Relaxed structures from a DFT study of randomly placed interstitial O atoms in IrSi (Pnma); 6.0 per 100 lattice sites

They can include metastable forms, forms that only their symmetry keeps from distorting, and reference structures, such as a clean host or a free molecule. Many lattices were held, and may come from another functional. Learned potentials proposed many of the starting structures, and made any amorphous part.

A periodic cell (100 Ir, 12 O and 100 Si atoms), relaxed in PBEsol with the lattice free:
212
Lattice="-5.5402 -3.3007 12.5987 -5.5655 13.4722 0.0604 -11.1122 -6.7574 -6.3549" pbc="T T T"
Si -14.882 2.57 -5.938
Ir -11.037 -6.104 -5.163
Ir -11.128 -2.503 -4.995
Ir -13.895 0.636 -4.59
Ir -13.869 4.443 -4.526
Ir -13.884 -2.353 -4.409
Ir -13.816 7.458 -4.333
Si -12.199 -4.367 -3.775
Si -11.678 2.448 -3.829
O -13.348 2.519 -3.695
Si -12.193 -0.797 -3.556
Si -12.118 9.246 -3.596
Si -17.657 5.792 -3.528
Si -12.104 5.91 -3.541
Si -10.098 0.703 -2.875
Si -15.67 4.22 -2.803
Si -15.59 7.385 -2.796
O -9.005 -2.361 -2.695
Si -15.754 0.923 -2.715
Si -10.334 4.152 -2.715
Si -10.101 7.607 -2.716
Si -10.673 -2.555 -2.626
O -8.658 4.044 -2.608
Ir -13.995 -0.603 -1.901
Ir -8.383 2.093 -1.873
Ir -13.874 5.595 -1.857
Ir -8.412 9.208 -1.852
Ir -13.85 -4.174 -1.793
Ir -8.375 -4.219 -1.809
Ir -8.401 -0.615 -1.785
Ir -11.156 -4.551 -1.661
Ir -13.969 2.488 -1.68
Ir -8.306 6.169 -1.691
Ir -5.626 2.177 -1.449
Ir -11.153 2.323 -1.414
Ir -11.054 5.779 -1.372
Ir -5.587 -0.912 -1.349
Ir -11.229 -0.686 -1.266
Ir -16.754 2.699 -1.261
Ir -16.693 5.824 -1.263
Ir -11.173 9.586 -1.336
Ir -5.586 6.129 -1.215
Si -13.272 7.466 -0.564
Si -12.926 -6.027 -0.537
Si -12.93 -2.356 -0.508
Si -7.127 4.248 -0.508
O -11.604 7.655 -0.456
Si -7.324 -2.421 -0.412
Si -1.597 0.705 -0.444
Si -12.771 4.102 -0.352
Si -7.344 10.936 -0.43
Si -7.235 0.748 -0.271
Si -12.93 0.875 -0.317
Si -18.43 4.241 -0.312
Si -7.327 7.728 -0.277
Si -3.761 -0.88 0.307
Si -14.978 -0.743 0.314
Si -9.348 2.364 0.276
Si -14.966 -4.154 0.374
O -10.712 -4.077 0.35
Si -9.353 -0.757 0.416
Si -15.056 2.489 0.44
Si -14.854 5.771 0.423
Si -3.926 5.88 0.445
Si -9.364 9.418 0.407
Si -9.037 -4.085 0.451
O -4.974 2.519 0.551
Si -3.297 2.482 0.63
Si -9.226 5.863 0.55
Ir -11.099 -6.141 1.349
Ir -16.652 -2.48 1.257
Ir -5.544 -2.411 1.283
Ir -16.644 0.734 1.285
Ir -11.057 0.841 1.263
Ir -11.019 3.98 1.296
Ir -5.537 10.914 1.327
Ir -11.146 -2.145 1.361
Ir -5.448 0.544 1.378
Ir -16.593 4.417 1.357
Ir -5.524 7.853 1.375
Ir -8.265 3.946 1.493
Ir -5.609 4.401 1.585
Ir -11.098 7.957 1.55
Ir -13.877 -6.175 1.729
Ir -13.905 -2.195 1.729
Ir -13.889 7.613 1.711
Ir -8.36 -2.353 1.9
Ir -2.701 0.597 1.926
Ir -8.231 0.902 1.941
Ir -13.824 3.833 1.879
Ir -19.407 4.495 1.852
Ir -8.338 7.77 1.879
Ir -8.322 10.996 1.875
Ir -13.877 0.849 1.954
O -13.389 -4.215 2.376
Si -11.589 5.95 2.52
Si -11.706 -4.162 2.57
O -18.882 2.594 2.575
Si -17.19 2.558 2.647
O -13.249 5.711 2.656
Si -6.566 6.144 2.748
Si -17.627 -0.82 2.793
Si -6.607 -0.844 2.826
Si -12.169 -0.727 2.847
Si -12.111 2.388 2.779
Si -6.531 2.473 2.781
Si -6.635 9.376 2.828
Si -17.711 5.897 2.908
Si -12.226 9.445 2.854
Si -15.655 -5.898 3.512
Si -10.079 -5.918 3.536
Si -15.704 -2.5 3.523
Si -4.552 -2.513 3.512
Si -10.039 0.833 3.542
O -8.749 4.393 3.549
Si -10.09 -2.421 3.653
Si -15.585 0.815 3.715
Si -4.493 0.789 3.671
Si -10.403 4.179 3.723
Si -15.629 4.307 3.676
Si -4.49 4.283 3.719
Si -10.146 7.843 3.664
Ir -13.972 -7.601 4.423
Ir -8.399 -4.305 4.371
Ir -13.956 -0.976 4.413
Ir -2.828 -1.009 4.421
Ir -8.406 -0.78 4.422
Ir -8.362 6.363 4.439
Ir -13.917 -4.135 4.455
Ir -13.871 2.708 4.497
Ir -8.398 9.366 4.531
Ir -19.408 2.72 4.621
Ir -13.92 6.004 4.641
Ir -8.26 2.399 4.69
Ir -16.688 -4.229 4.893
Ir -11.149 -4.225 4.881
Ir -11.109 2.36 4.905
Ir -16.739 -7.404 5.017
Ir -5.511 2.528 4.98
Ir -16.641 2.566 4.977
Ir -5.627 5.961 5.04
Ir -11.141 6.066 4.958
Ir -16.693 -0.861 5.062
Ir -5.63 -0.95 5.053
Ir -11.191 -0.726 5.081
Ir -16.711 5.971 5.104
Ir -11.193 9.438 5.151
Si -12.997 0.828 5.736
Si -12.897 -5.883 5.783
Si -18.405 0.904 5.813
Si -7.282 4.334 5.848
Si -12.847 -2.54 5.85
Si -7.392 -2.507 5.859
Si -18.389 -2.441 5.881
Si -7.267 0.708 5.941
Si -12.86 4.339 5.949
Si -7.236 7.738 5.947
Si -18.39 4.307 5.973
Si -12.865 7.676 5.963
Si -14.884 -4.236 6.573
Si -9.359 -4.197 6.61
Si -9.345 5.966 6.595
Si -14.952 -7.591 6.724
Si -14.898 -0.897 6.704
Si -9.414 -0.904 6.693
Si -3.924 -0.851 6.661
Si -20.457 2.603 6.653
Si -14.847 2.638 6.704
Si -14.884 6.009 6.845
Si -9.398 9.313 6.814
O -10.51 2.676 6.918
Si -8.831 2.546 6.997
Ir -11.047 -2.654 7.429
Ir -11.077 -5.803 7.533
Ir -16.584 -2.696 7.485
Ir -5.53 0.974 7.643
Ir -16.633 1.053 7.571
Ir -16.601 4.246 7.611
Ir -11.073 4.604 7.627
Ir -11.081 7.517 7.585
Ir -5.519 -2.555 7.662
Ir -13.867 -5.843 7.927
Ir -11.196 0.804 7.911
Ir -13.883 0.859 7.854
Ir -13.799 -2.648 8.12
Ir -8.272 -2.573 8.099
Ir -8.306 0.564 8.08
Ir -8.3 7.416 8.11
Ir -13.845 4.25 8.216
Ir -8.282 4.492 8.201
Ir -13.843 7.777 8.235
Si -12.086 -1.059 8.945
Si -12.11 -4.185 9
Si -6.501 -0.857 9.039
Si -6.629 2.652 9.015
Si -12.144 2.739 9.058
Si -12.219 6.017 9.113
Si -12.052 9.249 9.075
Si -10.055 -2.601 9.706
Si -10.026 -5.773 9.761
Si -10.067 4.366 9.853
Si -10.06 7.527 9.864
Si -4.619 -2.444 9.971
O -8.921 0.837 10.118
Si -10.612 0.889 10.151
Ir -8.315 -4.057 10.692
Ir -8.345 5.936 10.75
Ir -8.34 2.846 10.82
Ir -8.377 -1.101 10.856
Ir -11.144 5.957 11.348
Ir -11.082 9.145 11.284
Si -7.283 1.011 12.219

A periodic cell (100 Ir, 12 O and 100 Si atoms), relaxed in PBEsol with the lattice free:
212
Lattice="11.1173 3.3622 6.3239 0.0091 -13.4703 6.3192 5.5495 -6.7333 -12.627" pbc="T T T"
Ir 5.601 -9.201 -11.134
Ir 8.393 -5.807 -10.81
Si 6.566 -5.954 -9.066
Si 6.568 -12.628 -9.022
Si 6.717 -9.206 -9.039
Ir 8.342 -7.471 -8.254
Ir 8.303 -11.052 -8.134
Ir 5.491 -14.628 -7.693
Ir 5.558 -10.637 -7.616
Ir 5.516 -4.299 -7.64
Ir 11.017 -4.151 -7.553
Ir 5.544 -7.662 -7.541
Ir 11.109 -7.424 -7.54
O 5.012 -12.618 -6.94
Si 9.392 -9.243 -6.854
Si 9.289 -12.726 -6.72
Si 3.854 -6.004 -6.661
Si 9.373 -5.874 -6.712
Si 7.335 -7.533 -5.998
Si 7.214 -14.428 -5.937
Si 7.341 -10.883 -5.863
Si 7.359 -4.282 -5.929
Si 12.775 -4.172 -5.905
Si 7.258 -17.59 -5.84
Si 12.875 -7.581 -5.833
Ir 5.63 -5.899 -5.065
Ir 5.542 -2.725 -5.058
Ir 5.627 -19.448 -5.001
Ir 5.553 -16.037 -4.954
Ir 11.102 -12.852 -5.002
Ir 5.578 -9.268 -4.978
Ir 11.127 -9.087 -5.049
Ir 11.155 -5.883 -4.993
Ir 5.554 -12.705 -4.906
Ir 2.742 -2.613 -4.877
Ir 11.004 -2.797 -4.796
Ir 8.3 -12.869 -4.56
Ir 8.358 -9.028 -4.595
Ir 13.926 -5.835 -4.512
Ir 8.326 -15.91 -4.368
Ir 8.412 -6.008 -4.449
Ir 2.818 -5.915 -4.449
Ir 13.94 -2.8 -4.37
Ir 13.911 -9.178 -4.319
Si 4.521 -10.972 -3.656
Si 10.545 -10.948 -3.739
Si 4.566 -17.793 -3.584
O 8.867 -10.971 -3.639
Si 4.54 -7.558 -3.611
Si 4.492 -4.348 -3.607
Si 10.058 -17.63 -3.528
Si 10.044 -14.357 -3.545
Si 4.58 -14.314 -3.538
Si 10.126 -7.561 -3.5
Si 15.677 -7.539 -3.543
Si 10.022 -4.41 -3.467
Si 15.714 -4.243 -3.462
Si 6.661 -5.91 -2.865
Si 12.048 -16.047 -2.779
Si 6.512 -12.738 -2.758
Si 6.592 -9.165 -2.784
Si 12.131 -5.861 -2.758
O 2.286 -2.619 -2.837
Si 6.218 -2.638 -2.808
Si 6.57 -16.048 -2.665
Si 12.087 -12.709 -2.741
Si 12.08 -2.733 -2.722
O 7.892 -2.543 -2.656
Si 12.173 -9.19 -2.635
Ir 2.752 -11.151 -1.959
Ir 8.279 -17.818 -1.906
Ir 8.25 -14.185 -1.89
Ir 13.836 -11.116 -1.936
Ir 8.294 -7.633 -1.88
Ir 2.722 -7.373 -1.9
Ir 13.895 -7.309 -1.861
Ir 13.845 -1.307 -1.878
Ir 13.88 -4.22 -1.822
Ir 8.373 -4.506 -1.711
Ir 2.808 -4.444 -1.74
Ir 5.642 -11.022 -1.553
Ir 8.338 -10.84 -1.591
Ir 13.87 -14.366 -1.517
Ir 11.051 -14.39 -1.43
Ir 11.093 -10.988 -1.363
Ir 5.492 -7.281 -1.362
Ir 5.593 -4.508 -1.312
Ir 11.064 -1.104 -1.315
Ir 5.489 -14.384 -1.248
Ir 11.134 -7.504 -1.246
Ir 11.104 -4.317 -1.193
Si 3.894 -16.09 -0.56
Si 9.208 -16.017 -0.598
Si 3.306 -9.272 -0.65
O 4.984 -9.153 -0.59
Si 14.443 -9.24 -0.632
Si 3.897 -12.575 -0.428
Si 9.335 -12.6 -0.389
Si 9.442 -9.201 -0.396
Si 3.543 -2.586 -0.426
O 5.23 -2.599 -0.394
Si 9.303 -2.582 -0.44
Si 14.955 -16.038 -0.284
Si 14.889 -12.596 -0.338
Si 9.404 -6.018 -0.318
Si 3.793 -5.933 -0.252
Si 14.914 -5.833 -0.287
Si 12.837 -10.958 0.319
Si 7.275 -7.59 0.337
Si 12.859 -0.961 0.324
Si 7.245 -14.239 0.372
Si 1.719 -11.019 0.403
Si 1.729 -7.51 0.395
Si 12.93 -7.518 0.482
Si 7.318 -4.372 0.5
Si 1.761 -4.284 0.543
Si 12.838 -4.247 0.482
Si 1.82 -0.819 0.496
Si 7.42 -0.617 0.523
Si 7.472 -10.862 0.58
Si 13.265 -14.358 0.739
O 11.577 -14.302 0.659
Ir 5.658 -12.385 1.169
Ir 11.157 -9.344 1.284
Ir 11.111 -2.412 1.264
Ir 11.137 -12.316 1.438
Ir 5.598 -9.154 1.429
Ir 11.163 -6.087 1.357
Ir 5.603 -5.955 1.364
Ir 8.313 -15.914 1.54
Ir 8.219 -2.434 1.629
Ir 2.786 -9.282 1.707
Ir 13.919 -9.305 1.736
Ir 5.567 -2.659 1.731
Ir 13.916 -12.389 1.79
Ir 2.828 -2.538 1.831
Ir 8.403 -12.741 1.879
Ir 2.913 -12.541 1.876
Ir 8.401 -9.061 1.937
Ir 8.39 -6.212 1.857
Ir 2.797 -6.003 1.944
Ir 13.915 -5.854 1.964
Si 4.624 -14.263 2.405
Si 10.527 -4.24 2.635
Si 9.946 -0.842 2.646
Si 4.56 -10.856 2.741
O 8.851 -4.311 2.671
Si 10.031 -14.362 2.751
Si 9.948 -10.821 2.781
Si 4.525 -7.588 2.839
Si 10.172 -7.629 2.839
Si 4.609 -0.79 2.764
Si 4.5 -4.341 2.852
Si 6.564 -12.517 3.438
Si 1.074 -9.236 3.44
Si 12.131 -9.287 3.5
Si 12.132 -2.488 3.479
Si 1.19 -12.55 3.551
Si 6.667 -9.143 3.567
Si 6.56 -5.991 3.643
Si 6.603 0.91 3.639
Si 12.199 -5.929 3.708
Si 11.743 0.812 3.651
Si 11.672 -12.643 3.781
O 13.372 -12.768 3.856
Si 6.395 -2.577 3.875
Ir 8.26 -11.094 4.446
Ir 2.776 -10.714 4.405
Ir 8.294 -1.018 4.433
Ir 5.515 -14.23 4.55
Ir 13.867 -10.699 4.477
Ir 2.717 -7.633 4.458
Ir 8.329 -7.496 4.473
Ir 2.794 -14.249 4.594
Ir 8.29 -14.057 4.585
Ir 8.242 -4.106 4.672
Ir 5.521 -10.55 4.993
Ir 11.058 -4.115 4.995
Ir 11.103 -1.102 4.982
Ir 11.071 -10.78 5.057
Ir 5.515 -7.648 5.107
Ir 11.091 -7.644 5.068
Ir 5.482 -4.436 5.152
Si 8.859 0.864 5.736
Si 3.419 -12.49 5.838
O 5.095 -12.481 5.751
O 10.529 0.864 5.824
Si 9.497 -12.578 5.938
Si 9.289 -9.264 5.854
Si 9.363 -5.85 5.881
Si 3.756 -9.202 5.999
Si 9.327 -2.521 6.027
Si 7.279 -10.922 6.672
Si 12.96 -10.888 6.706
Si 7.372 -7.591 6.745
Si 7.238 -4.113 6.819
Ir 11.109 -5.748 7.542
Ir 11.143 -12.574 7.644
Ir 11.192 -9.382 7.568
Ir 5.567 -9.286 7.634
Ir 11.125 -2.523 7.668
Ir 5.675 -12.533 7.767
Ir 8.366 -9.475 8.107
Ir 8.282 -5.727 8.097
Ir 8.415 -12.382 8.316
Si 10.539 -7.579 8.906
Si 10.046 -4.21 9.033
Si 10.131 -10.849 9.092
O 8.877 -7.639 9.067
Ir 8.267 -10.712 10.762
Ir 11.134 -10.643 11.255
Ir 11.115 -7.529 11.289

A periodic cell (100 Ir, 12 O and 100 Si atoms), relaxed in PBEsol with the lattice free:
212
Lattice="5.5488 -10.0599 -6.3057 -11.1188 -10.0972 0.0407 -5.5313 6.751 -12.6675" pbc="T T T"
Si -9.452 -10.865 -18.473
Ir -5.557 -5.544 -17.773
Ir -11.02 -12.684 -17.666
Ir -5.497 -9.175 -17.438
Ir -2.784 -5.758 -17.16
Ir -2.672 -2.379 -17.092
Ir -8.28 -12.413 -17.034
Ir -8.301 -9.411 -17.041
Si -6.193 -7.298 -16.355
Si -6.599 -4.022 -16.254
Si -12.006 -10.948 -16.245
O -7.86 -7.443 -16.191
Si -6.546 -10.973 -16.147
Si -0.998 -4.066 -16.11
Si -4.507 -5.604 -15.476
Si -4.503 -2.471 -15.483
Si -9.953 -12.642 -15.361
Si -9.966 -5.664 -15.435
O -3.139 0.865 -15.352
Si -10.084 -9.226 -15.329
Si 0.873 -5.868 -15.173
Si -4.964 -9.113 -15.111
O -3.254 -9.127 -15.103
Ir -8.401 -3.909 -14.649
Ir -8.428 -14.524 -14.479
Ir -2.797 -7.093 -14.493
Ir -2.796 -4.121 -14.504
Ir -8.344 -0.807 -14.482
Ir -8.353 -10.787 -14.438
Ir -13.928 -7.282 -14.425
Ir -2.732 -1.118 -14.393
Ir -5.557 2.421 -14.181
Ir -8.326 -7.723 -14.128
Ir -11.022 -7.242 -14.088
Ir -11.104 -11.152 -13.985
Ir -5.561 -10.937 -13.964
Ir -5.559 -7.142 -14.001
Ir -5.591 -4.044 -13.968
Ir -0.075 -7.697 -13.902
Ir -11.215 -4.246 -13.864
Ir -5.528 -0.981 -13.918
Ir -0.025 -3.98 -13.791
Si -7.403 -5.705 -13.269
O -11.592 -9.154 -13.223
O -6.151 -12.848 -13.079
Si -7.819 -12.667 -13.136
Si -12.881 -2.587 -13.052
Si -2.144 0.867 -13.11
Si -1.765 -9.198 -13.034
Si -1.606 -5.751 -13.035
Si -7.27 -2.502 -13.032
Si -7.2 0.817 -13.05
O -6.098 4.146 -13.016
Si -7.216 -9.314 -12.914
Si -12.814 -5.9 -12.901
Si -1.73 -2.544 -12.892
Si -9.356 -4.098 -12.38
Si -9.369 -10.886 -12.178
Si 1.735 -7.568 -12.18
Si -3.851 -7.442 -12.243
Si -3.792 -4.171 -12.223
O -10.656 -0.985 -12.242
Si -8.993 -0.859 -12.194
Si -9.393 2.522 -12.15
Si -3.91 2.537 -12.217
Si -9.429 -14.311 -12.054
Si -3.689 -10.933 -12.111
Si -14.817 -4.189 -12.086
Si -3.767 -0.906 -12.123
Si -9.164 -7.587 -11.961
Ir -10.957 -5.867 -11.365
Ir -5.49 -5.767 -11.402
Ir -5.464 0.798 -11.371
Ir -5.489 -9.479 -11.311
Ir -0.004 -9.226 -11.348
Ir 0.059 -5.925 -11.328
Ir -5.508 -2.462 -11.323
Ir 0.013 -2.386 -11.257
Ir -10.985 -9.269 -11.157
Ir -11.116 -2.861 -11.227
Ir -5.46 -12.682 -11.092
Ir -8.178 -5.601 -11.091
Ir -5.557 4.301 -11.017
Ir -8.244 0.857 -10.857
Ir -8.341 -12.568 -10.793
Ir -2.777 -9.077 -10.844
Ir -2.697 -5.839 -10.821
Ir -8.281 -2.614 -10.759
Ir -2.716 0.916 -10.815
Ir -8.308 -15.971 -10.687
Ir -2.698 -12.664 -10.726
Ir -13.863 -6.026 -10.73
Ir -2.755 -2.602 -10.704
Ir -8.212 -9.404 -10.583
Si -6.538 -7.586 -10.102
Si -6.629 -17.579 -9.875
Si -1.103 -10.816 -9.94
Si -12.167 -7.603 -9.884
Si -1.014 -7.531 -9.893
Si -12.296 -4.316 -9.868
Si -0.971 -4.207 -9.934
Si -6.471 -4.106 -9.896
Si -6.568 -0.893 -9.868
Si -1.045 -0.772 -9.868
Si -6.537 2.536 -9.884
Si -6.549 -11.027 -9.788
Si -6.658 -14.196 -9.723
Si -10.304 -5.984 -9.173
Si -4.491 -5.808 -9.21
Si 0.973 -9.183 -9.143
Si -4.518 -9.129 -9.11
Si -10.115 -2.549 -9.09
Si -4.543 0.873 -9.118
Si -4.495 -15.876 -8.975
Si -4.364 -12.659 -8.974
Si -10.273 -12.615 -8.965
Si -10.009 -9.267 -8.978
Si 1.051 -5.914 -9.021
O -8.663 -5.701 -9.035
Si -4.495 -2.501 -8.981
Ir -2.869 -10.666 -8.251
Ir 2.749 -7.667 -8.254
Ir -2.841 -0.672 -8.282
Ir -8.447 -14.16 -8.188
Ir -8.427 -11.25 -8.223
Ir -2.808 -7.518 -8.216
Ir -2.773 -4.309 -8.227
Ir -2.783 -14.336 -8.135
Ir 2.726 -10.638 -8.085
Ir -8.379 -3.857 -8.108
Ir -8.361 -1.078 -8.072
Ir -2.848 2.518 -8.119
Ir -8.337 -7.562 -7.985
Ir -5.589 -7.297 -7.811
Ir -11.162 -7.551 -7.723
Ir -5.563 -4.261 -7.658
Ir -5.627 -11.293 -7.577
Ir -0.087 -10.671 -7.599
Ir -0.028 -7.584 -7.636
Ir -11.223 -4.617 -7.604
Ir -0.057 -4.299 -7.617
Ir -5.583 -0.759 -7.632
Ir -5.607 -17.381 -7.496
Ir -5.615 -14.216 -7.478
Ir -11.228 -10.756 -7.537
O -6.041 -9.305 -6.956
Si -7.434 -15.899 -6.851
Si -1.79 -12.484 -6.857
Si -7.728 -9.455 -6.915
Si -1.803 -2.475 -6.94
Si 3.915 -9.156 -6.702
Si -1.822 -9.104 -6.714
Si -1.762 -5.919 -6.734
Si -7.287 -5.748 -6.711
Si -1.818 0.846 -6.695
Si -7.358 -12.71 -6.586
Si -12.925 -5.959 -6.597
Si -7.134 -2.495 -6.643
Si -1.777 -15.824 -6.521
Si -9.44 -11.107 -5.983
Si -3.836 -10.824 -5.997
Si 1.8 -7.578 -5.993
Si -3.883 -7.465 -5.952
Si -3.705 -4.229 -5.982
Si -3.807 -0.783 -5.984
Si 1.759 -10.755 -5.864
Si -9.316 -4.205 -5.921
Si 1.605 -4.201 -5.899
Si -3.784 -14.233 -5.818
Si -8.866 -7.557 -5.684
O -10.552 -7.474 -5.68
Ir 0.029 -6.102 -5.051
Ir -5.46 -5.685 -5.12
Ir -0.028 -2.411 -5.104
Ir -5.527 -12.579 -4.966
Ir 0.021 -9.163 -5.034
Ir -11.129 -9.417 -4.856
Ir -11.044 -5.553 -4.853
Ir -5.497 -2.502 -4.934
Ir -5.582 -15.854 -4.846
Ir -5.623 -9.43 -4.82
Ir 2.804 -5.851 -4.756
Ir -2.774 -2.47 -4.755
Ir -8.352 -9.566 -4.679
Ir -2.784 -12.287 -4.593
Ir -2.839 -9.155 -4.541
Ir -2.783 0.799 -4.472
Ir -8.353 -12.669 -4.376
Ir -2.714 -5.938 -4.438
Ir -8.228 -5.736 -4.369
Si -6.5 -7.456 -3.794
Si -1.001 -4.26 -3.786
Si -1.111 -0.864 -3.556
Si -6.573 -14.163 -3.517
Si -6.617 -11.058 -3.457
Si -1.112 -7.643 -3.549
Si -6.528 -4.206 -3.521
Si 0.703 -6.035 -2.78
Si -4.52 -5.859 -2.844
Si 0.894 -2.53 -2.824
Si -4.668 -9.258 -2.727
O -3.356 -2.531 -2.739
O -8.78 -9.282 -2.616
Si -10.464 -9.139 -2.581
Si -5.017 -2.47 -2.54
Ir -2.785 -4.491 -1.782
Ir -8.446 -11.23 -1.729
Ir -5.623 -7.468 -1.638
Ir -8.29 -7.355 -1.564
Ir -0.041 -0.801 -1.408
Ir -5.581 -4.363 -1.201
Si -2.218 -2.529 -0.491
